Relaxed structures from a DFT study of Al(CH3)2Cl adsorbed on Al-terminated θ-CuAl2(001)

They can include metastable forms and reference structures, such as a clean host or a free molecule. Learned potentials proposed many of the starting structures, and made any amorphous part.

A slab (Al65C2ClCu24H6), relaxed in rev-vdW-DF2 with the first 48 atoms held:
98
Lattice="12.0884 0 0 0 12.0884 0 0 0 25" pbc="T T F"
Al 3.979 0.957 6
Al 10.023 0.957 6
Al 0.957 2.065 6
Al 7.001 2.065 6
Al 5.088 3.979 6
Al 11.132 3.979 6
Al 2.065 5.088 6
Al 8.11 5.088 6
Al 3.979 7.001 6
Al 10.023 7.001 6
Al 0.957 8.11 6
Al 7.001 8.11 6
Al 5.088 10.023 6
Al 11.132 10.023 6
Al 2.065 11.132 6
Al 8.11 11.132 6
Cu 0 0 7.218
Cu 6.044 0 7.218
Cu 3.022 3.022 7.218
Cu 9.066 3.022 7.218
Cu 0 6.044 7.218
Cu 6.044 6.044 7.218
Cu 3.022 9.066 7.218
Cu 9.066 9.066 7.218
Al 2.065 0.957 8.435
Al 8.11 0.957 8.435
Al 5.088 2.065 8.435
Al 11.132 2.065 8.435
Al 0.957 3.979 8.435
Al 7.001 3.979 8.435
Al 3.979 5.088 8.435
Al 10.023 5.088 8.435
Al 2.065 7.001 8.435
Al 8.11 7.001 8.435
Al 5.088 8.11 8.435
Al 11.132 8.11 8.435
Al 0.957 10.023 8.435
Al 7.001 10.023 8.435
Al 3.979 11.132 8.435
Al 10.023 11.132 8.435
Cu 0 0 9.653
Cu 6.044 0 9.653
Cu 3.022 3.022 9.653
Cu 9.066 3.022 9.653
Cu 0 6.044 9.653
Cu 6.044 6.044 9.653
Cu 3.022 9.066 9.653
Cu 9.066 9.066 9.653
Al 3.979 0.961 10.822
Al 10.001 0.969 10.827
Al 0.939 2.086 10.787
Al 5.119 3.952 10.774
Al 11.12 3.968 10.841
Al 2.088 5.102 10.802
Al 3.973 6.998 10.822
Al 9.985 6.982 10.771
Al 0.951 8.124 10.815
Al 6.977 8.148 10.78
Al 5.092 10.038 10.824
Al 11.144 10.014 10.808
Al 2.085 11.148 10.811
Al 8.13 11.167 10.777
Al 7.027 2.072 10.878
Al 8.082 5.059 10.88
Cu 6.036 0.035 12.135
Cu 3.015 3.021 12.093
Cu 0.036 6.051 12.11
Cu 6.04 6.083 12.114
Cu 3.03 9.073 12.132
Cu 9.075 9.095 12.085
Cu 0.007 12.068 12.106
Cu 9.022 3.043 12.335
Al 10 5.303 13.024
Al 9.97 11.196 13.037
Al 2.067 0.957 13.101
Al 11.235 2.063 13.077
Al 5.137 2.183 13.056
Al 0.948 3.956 13.081
Al 3.977 5.075 13.088
Al 2.139 6.951 13.09
Al 8.091 7.089 13.08
Al 11.139 8.123 13.088
Al 5.155 8.201 13.083
Al 0.914 9.968 13.09
Al 7.021 10.052 13.093
Al 3.924 11.192 13.1
Al 8.059 0.875 13.265
Al 6.878 4.128 13.306
Al 8.89 3.318 14.87
H 6.407 5.154 15.194
C 7.263 4.529 15.509
Cl 7.92 1.296 15.601
H 7.939 5.253 15.996
H 10.86 4.534 16.083
C 10.286 3.606 16.235
H 11.004 2.772 16.263
H 6.852 3.838 16.261
H 9.797 3.663 17.223

A slab (Al65C2ClCu24H6), relaxed in rev-vdW-DF2 with the first 48 atoms held:
98
Lattice="12.0884 0 0 0 12.0884 0 0 0 25" pbc="T T F"
Al 3.979 0.957 6
Al 10.023 0.957 6
Al 0.957 2.065 6
Al 7.001 2.065 6
Al 5.088 3.979 6
Al 11.132 3.979 6
Al 2.065 5.088 6
Al 8.11 5.088 6
Al 3.979 7.001 6
Al 10.023 7.001 6
Al 0.957 8.11 6
Al 7.001 8.11 6
Al 5.088 10.023 6
Al 11.132 10.023 6
Al 2.065 11.132 6
Al 8.11 11.132 6
Cu 0 0 7.218
Cu 6.044 0 7.218
Cu 3.022 3.022 7.218
Cu 9.066 3.022 7.218
Cu 0 6.044 7.218
Cu 6.044 6.044 7.218
Cu 3.022 9.066 7.218
Cu 9.066 9.066 7.218
Al 2.065 0.957 8.435
Al 8.11 0.957 8.435
Al 5.088 2.065 8.435
Al 11.132 2.065 8.435
Al 0.957 3.979 8.435
Al 7.001 3.979 8.435
Al 3.979 5.088 8.435
Al 10.023 5.088 8.435
Al 2.065 7.001 8.435
Al 8.11 7.001 8.435
Al 5.088 8.11 8.435
Al 11.132 8.11 8.435
Al 0.957 10.023 8.435
Al 7.001 10.023 8.435
Al 3.979 11.132 8.435
Al 10.023 11.132 8.435
Cu 0 0 9.653
Cu 6.044 0 9.653
Cu 3.022 3.022 9.653
Cu 9.066 3.022 9.653
Cu 0 6.044 9.653
Cu 6.044 6.044 9.653
Cu 3.022 9.066 9.653
Cu 9.066 9.066 9.653
Al 3.954 0.945 10.816
Al 0.937 2.075 10.804
Al 6.972 2.092 10.786
Al 5.087 3.975 10.816
Al 11.142 3.959 10.804
Al 2.064 5.086 10.834
Al 8.125 5.086 10.823
Al 3.961 6.983 10.809
Al 10.011 6.976 10.816
Al 0.953 8.109 10.816
Al 6.987 8.114 10.819
Al 5.091 10.009 10.819
Al 11.158 9.994 10.786
Al 2.063 11.147 10.823
Al 8.125 11.148 10.812
Al 10.033 0.967 10.862
Cu 12.062 0.018 12.139
Cu 3.015 3.026 12.125
Cu 9.084 2.996 12.139
Cu 0.004 6.038 12.124
Cu 6.049 6.036 12.122
Cu 9.054 9.041 12.116
Cu 3.014 9.071 12.122
Cu 6.018 12.076 12.116
Al 8.085 0.917 13.035
Al 9.982 11.108 13.036
Al 2.054 0.958 13.122
Al 5.112 2.095 13.093
Al 0.86 3.882 13.061
Al 6.979 3.942 13.102
Al 3.952 5.12 13.106
Al 10.024 5.077 13.122
Al 8.163 6.929 13.096
Al 2.098 6.974 13.106
Al 5.084 8.106 13.115
Al 11.161 8.134 13.093
Al 0.92 10.001 13.102
Al 6.934 9.956 13.079
Al 3.907 11.185 13.096
Al 11.099 2.033 13.318
Al 9.094 0.031 15.515
Cl 10.736 1.671 15.655
H 7.197 1.81 15.956
H 10.866 10.219 15.961
H 6.579 0.15 16.132
H 9.205 9.607 16.137
C 7.451 0.8 16.31
C 9.857 10.477 16.314
H 7.608 0.859 17.402
H 9.916 10.637 17.406

A slab (Al65C2ClCu24H6), relaxed in rev-vdW-DF2 with the first 48 atoms held:
98
Lattice="12.0884 0 0 0 12.0884 0 0 0 25" pbc="T T F"
Al 3.979 0.957 6
Al 10.023 0.957 6
Al 0.957 2.065 6
Al 7.001 2.065 6
Al 5.088 3.979 6
Al 11.132 3.979 6
Al 2.065 5.088 6
Al 8.11 5.088 6
Al 3.979 7.001 6
Al 10.023 7.001 6
Al 0.957 8.11 6
Al 7.001 8.11 6
Al 5.088 10.023 6
Al 11.132 10.023 6
Al 2.065 11.132 6
Al 8.11 11.132 6
Cu 0 0 7.218
Cu 6.044 0 7.218
Cu 3.022 3.022 7.218
Cu 9.066 3.022 7.218
Cu 0 6.044 7.218
Cu 6.044 6.044 7.218
Cu 3.022 9.066 7.218
Cu 9.066 9.066 7.218
Al 2.065 0.957 8.435
Al 8.11 0.957 8.435
Al 5.088 2.065 8.435
Al 11.132 2.065 8.435
Al 0.957 3.979 8.435
Al 7.001 3.979 8.435
Al 3.979 5.088 8.435
Al 10.023 5.088 8.435
Al 2.065 7.001 8.435
Al 8.11 7.001 8.435
Al 5.088 8.11 8.435
Al 11.132 8.11 8.435
Al 0.957 10.023 8.435
Al 7.001 10.023 8.435
Al 3.979 11.132 8.435
Al 10.023 11.132 8.435
Cu 0 0 9.653
Cu 6.044 0 9.653
Cu 3.022 3.022 9.653
Cu 9.066 3.022 9.653
Cu 0 6.044 9.653
Cu 6.044 6.044 9.653
Cu 3.022 9.066 9.653
Cu 9.066 9.066 9.653
Al 3.975 0.943 10.816
Al 10.015 0.936 10.819
Al 0.954 2.067 10.82
Al 7.005 2.061 10.833
Al 5.111 3.955 10.816
Al 11.15 3.961 10.809
Al 2.079 5.096 10.816
Al 8.123 5.091 10.816
Al 3.97 6.987 10.815
Al 10.01 6.985 10.813
Al 0.946 8.12 10.806
Al 6.999 8.112 10.82
Al 5.105 10.005 10.81
Al 11.141 10.014 10.821
Al 2.08 11.145 10.814
Al 8.13 11.139 10.819
Cu 3.04 3.016 12.123
Cu 9.084 3.011 12.112
Cu 0.003 6.028 12.119
Cu 6.05 6.027 12.123
Cu 3.038 9.064 12.119
Cu 9.082 9.078 12.142
Cu 6.055 12.071 12.112
Cu 12.075 12.072 12.143
Al 8.227 0.84 13.027
Al 2.097 0.928 13.113
Al 5.135 2.075 13.11
Al 11.192 2.114 13.082
Al 6.991 3.932 13.111
Al 0.958 3.953 13.113
Al 3.942 5.125 13.092
Al 9.99 5.108 13.101
Al 2.085 6.982 13.104
Al 8.138 6.968 13.112
Al 5.112 8.107 13.113
Al 11.184 8.108 13.085
Al 0.957 9.97 13.085
Al 6.952 9.962 13.082
Al 3.957 11.166 13.101
Al 10.164 10.988 13.319
Al 8.734 0.358 15.651
Cl 10.371 10.765 15.662
H 10.606 2.148 16.017
H 6.877 10.645 16.024
H 6.236 0.191 16.295
H 8.995 2.859 16.262
C 9.6 1.952 16.425
C 7.119 11.636 16.441
H 9.712 1.816 17.515
H 7.262 11.507 17.528

A slab (Al65C2ClCu24H6), relaxed in rev-vdW-DF2 with the first 48 atoms held:
98
Lattice="12.0884 0 0 0 12.0884 0 0 0 25" pbc="T T F"
Al 3.979 0.957 6
Al 10.023 0.957 6
Al 0.957 2.065 6
Al 7.001 2.065 6
Al 5.088 3.979 6
Al 11.132 3.979 6
Al 2.065 5.088 6
Al 8.11 5.088 6
Al 3.979 7.001 6
Al 10.023 7.001 6
Al 0.957 8.11 6
Al 7.001 8.11 6
Al 5.088 10.023 6
Al 11.132 10.023 6
Al 2.065 11.132 6
Al 8.11 11.132 6
Cu 0 0 7.218
Cu 6.044 0 7.218
Cu 3.022 3.022 7.218
Cu 9.066 3.022 7.218
Cu 0 6.044 7.218
Cu 6.044 6.044 7.218
Cu 3.022 9.066 7.218
Cu 9.066 9.066 7.218
Al 2.065 0.957 8.435
Al 8.11 0.957 8.435
Al 5.088 2.065 8.435
Al 11.132 2.065 8.435
Al 0.957 3.979 8.435
Al 7.001 3.979 8.435
Al 3.979 5.088 8.435
Al 10.023 5.088 8.435
Al 2.065 7.001 8.435
Al 8.11 7.001 8.435
Al 5.088 8.11 8.435
Al 11.132 8.11 8.435
Al 0.957 10.023 8.435
Al 7.001 10.023 8.435
Al 3.979 11.132 8.435
Al 10.023 11.132 8.435
Cu 0 0 9.653
Cu 6.044 0 9.653
Cu 3.022 3.022 9.653
Cu 9.066 3.022 9.653
Cu 0 6.044 9.653
Cu 6.044 6.044 9.653
Cu 3.022 9.066 9.653
Cu 9.066 9.066 9.653
Al 3.967 0.932 10.816
Al 10.005 0.939 10.809
Al 0.943 2.069 10.819
Al 6.997 2.065 10.816
Al 5.113 3.95 10.786
Al 11.135 3.965 10.819
Al 2.081 5.103 10.812
Al 8.108 5.103 10.823
Al 9.998 6.989 10.816
Al 0.927 8.136 10.786
Al 6.981 8.119 10.804
Al 5.097 10.003 10.804
Al 11.131 10.019 10.816
Al 2.081 11.13 10.823
Al 8.108 11.131 10.834
Al 3.989 7.011 10.862
Cu 3.01 2.997 12.116
Cu 9.057 3.027 12.122
Cu 12.062 6.032 12.116
Cu 6.018 6.061 12.139
Cu 3.039 9.04 12.139
Cu 9.059 9.071 12.124
Cu 0.005 12.08 12.122
Cu 6.049 12.082 12.125
Al 3.938 5.064 13.036
Al 2.041 6.961 13.035
Al 2.118 0.885 13.096
Al 8.142 0.93 13.106
Al 5.117 2.09 13.093
Al 11.128 2.062 13.114
Al 0.889 3.912 13.079
Al 6.964 3.956 13.102
Al 9.952 5.14 13.096
Al 8.099 7.002 13.122
Al 11.156 8.139 13.093
Al 6.904 9.926 13.062
Al 0.934 9.986 13.101
Al 3.98 11.121 13.122
Al 9.997 11.164 13.106
Al 5.055 8.077 13.317
Al 3.048 6.077 15.515
Cl 4.697 7.709 15.656
H 1.163 7.869 15.949
H 4.808 4.166 15.963
H 3.143 3.561 16.134
H 0.532 6.216 16.133
C 3.799 4.429 16.314
C 1.41 6.858 16.307
H 3.857 4.585 17.406
H 1.569 6.921 17.398

A slab (Al65C2ClCu24H6), relaxed in rev-vdW-DF2 with the first 48 atoms held:
98
Lattice="12.0884 0 0 0 12.0884 0 0 0 25" pbc="T T F"
Al 3.979 0.957 6
Al 10.023 0.957 6
Al 0.957 2.065 6
Al 7.001 2.065 6
Al 5.088 3.979 6
Al 11.132 3.979 6
Al 2.065 5.088 6
Al 8.11 5.088 6
Al 3.979 7.001 6
Al 10.023 7.001 6
Al 0.957 8.11 6
Al 7.001 8.11 6
Al 5.088 10.023 6
Al 11.132 10.023 6
Al 2.065 11.132 6
Al 8.11 11.132 6
Cu 0 0 7.218
Cu 6.044 0 7.218
Cu 3.022 3.022 7.218
Cu 9.066 3.022 7.218
Cu 0 6.044 7.218
Cu 6.044 6.044 7.218
Cu 3.022 9.066 7.218
Cu 9.066 9.066 7.218
Al 2.065 0.957 8.435
Al 8.11 0.957 8.435
Al 5.088 2.065 8.435
Al 11.132 2.065 8.435
Al 0.957 3.979 8.435
Al 7.001 3.979 8.435
Al 3.979 5.088 8.435
Al 10.023 5.088 8.435
Al 2.065 7.001 8.435
Al 8.11 7.001 8.435
Al 5.088 8.11 8.435
Al 11.132 8.11 8.435
Al 0.957 10.023 8.435
Al 7.001 10.023 8.435
Al 3.979 11.132 8.435
Al 10.023 11.132 8.435
Cu 0 0 9.653
Cu 6.044 0 9.653
Cu 3.022 3.022 9.653
Cu 9.066 3.022 9.653
Cu 0 6.044 9.653
Cu 6.044 6.044 9.653
Cu 3.022 9.066 9.653
Cu 9.066 9.066 9.653
Al 3.96 0.94 10.809
Al 9.999 0.933 10.815
Al 0.943 2.074 10.815
Al 6.987 2.069 10.816
Al 5.101 3.963 10.813
Al 11.14 3.966 10.815
Al 2.076 5.099 10.806
Al 8.111 5.09 10.82
Al 3.97 6.991 10.821
Al 10.005 6.983 10.81
Al 0.943 8.123 10.815
Al 6.981 8.117 10.821
Al 5.095 10.003 10.819
Al 11.136 10.009 10.816
Al 2.068 11.133 10.819
Al 8.105 11.127 10.833
Cu 3.019 3.006 12.118
Cu 9.061 3.004 12.123
Cu 12.073 6.042 12.12
Cu 6.029 6.053 12.14
Cu 3.037 9.05 12.145
Cu 9.055 9.048 12.113
Cu 6.026 12.079 12.112
Cu 12.07 12.083 12.123
Al 6.885 9.909 13.028
Al 2.061 0.933 13.113
Al 8.119 0.91 13.111
Al 5.12 2.088 13.101
Al 11.169 2.103 13.092
Al 6.973 3.946 13.113
Al 0.937 3.96 13.105
Al 3.927 5.085 13.085
Al 9.999 5.085 13.113
Al 2.067 6.947 13.086
Al 8.157 6.938 13.083
Al 11.155 8.145 13.101
Al 0.927 9.996 13.112
Al 9.975 11.14 13.11
Al 3.917 11.184 13.079
Al 4.953 7.965 13.317
Cl 4.766 7.726 15.66
Al 6.349 9.46 15.653
H 8.28 7.74 16.045
H 4.404 11.179 15.993
H 5.986 11.957 16.23
H 8.841 9.402 16.331
C 5.416 11.028 16.405
C 7.987 8.717 16.463
H 7.834 8.58 17.547
H 5.308 10.902 17.496
